Relaxed surfaces of BaPd2P2 (P4/mmm)

Miller indices refer to the conventional cell with roughly a = 4.3 Å, c = 5.8 Å. A slab's termination, or an adsorbate's site, needn't be the most stable one. Unless it was free, the lattice is the bulk crystal's, which may come from another functional.

A (001) slab (4 Ba, 8 P and 8 Pd atoms), relaxed in RPBE:
20
Lattice="6.1513 0 0 0 6.1513 0 0 0 27.3628" pbc="T T F"
Ba 0 0 8.44
P 3.076 0 9.574
P 0 3.076 9.574
Pd 1.574 1.574 10.842
Pd 4.578 1.574 10.842
Pd 1.574 4.578 10.842
Pd 4.578 4.578 10.842
P 3.076 0 11.969
P 0 3.076 11.969
Ba 0 0 13.601
Ba 3.076 3.076 13.762
P 3.076 0 15.394
P 0 3.076 15.394
Pd 1.502 1.502 16.521
Pd 4.649 1.502 16.521
Pd 1.502 4.649 16.521
Pd 4.649 4.649 16.521
P 3.076 0 17.789
P 0 3.076 17.789
Ba 3.076 3.076 18.923

A (001) slab with H added as an adsorbate (4 Ba, 1 H, 8 P and 8 Pd atoms), relaxed in RPBE with the first 13 atoms held:
21
Lattice="6.1513 0 0 0 6.1513 0 0 0 27.3628" pbc="T T F"
Ba 0 0 7.19
P 3.076 0 8.324
P 0 3.076 8.324
Pd 1.574 1.574 9.592
Pd 4.578 1.574 9.592
Pd 1.574 4.578 9.592
Pd 4.578 4.578 9.592
P 3.076 0 10.719
P 0 3.076 10.719
Ba 0 0 12.351
Ba 3.076 3.076 12.512
P 3.076 0 14.144
P 0 3.076 14.144
Pd 1.531 4.608 15.324
Pd 4.62 4.608 15.324
Pd 1.434 1.423 15.372
Pd 4.717 1.423 15.372
H 0 0.338 15.463
P 0 3.136 16.634
P 3.076 6.118 16.634
Ba 3.076 3.051 17.805

A (001) slab with H added as an adsorbate (4 Ba, 1 H, 8 P and 8 Pd atoms), relaxed in RPBE with the first 13 atoms held:
21
Lattice="6.1513 0 0 0 6.1513 0 0 0 27.3628" pbc="T T F"
Ba 0 0 7.19
P 3.076 0 8.324
P 0 3.076 8.324
Pd 1.574 1.574 9.592
Pd 4.578 1.574 9.592
Pd 1.574 4.578 9.592
Pd 4.578 4.578 9.592
P 3.076 0 10.719
P 0 3.076 10.719
Ba 0 0 12.351
Ba 3.076 3.076 12.512
P 3.076 0 14.144
P 0 3.076 14.144
Pd 1.505 1.519 15.408
Pd 4.646 1.52 15.408
Pd 1.505 4.632 15.408
Pd 4.645 4.631 15.408
P 3.076 0 16.601
P 6.148 3.076 16.655
Ba 3.075 3.075 17.827
H 6.136 3.076 18.17

A (001) slab with H added as an adsorbate (4 Ba, 1 H, 8 P and 8 Pd atoms), relaxed in RPBE with the first 13 atoms held:
21
Lattice="6.1513 0 0 0 6.1513 0 0 0 27.3628" pbc="T T F"
Ba 0 0 7.19
P 3.076 0 8.324
P 0 3.076 8.324
Pd 1.574 1.574 9.592
Pd 4.578 1.574 9.592
Pd 1.574 4.578 9.592
Pd 4.578 4.578 9.592
P 3.076 0 10.719
P 0 3.076 10.719
Ba 0 0 12.351
Ba 3.076 3.076 12.512
P 3.076 0 14.144
P 0 3.076 14.144
Pd 1.453 1.453 15.336
Pd 4.698 1.453 15.336
Pd 1.453 4.698 15.336
Pd 4.698 4.698 15.336
H 0 0 15.403
P 3.076 0 16.626
P 0 3.076 16.626
Ba 3.076 3.076 17.78
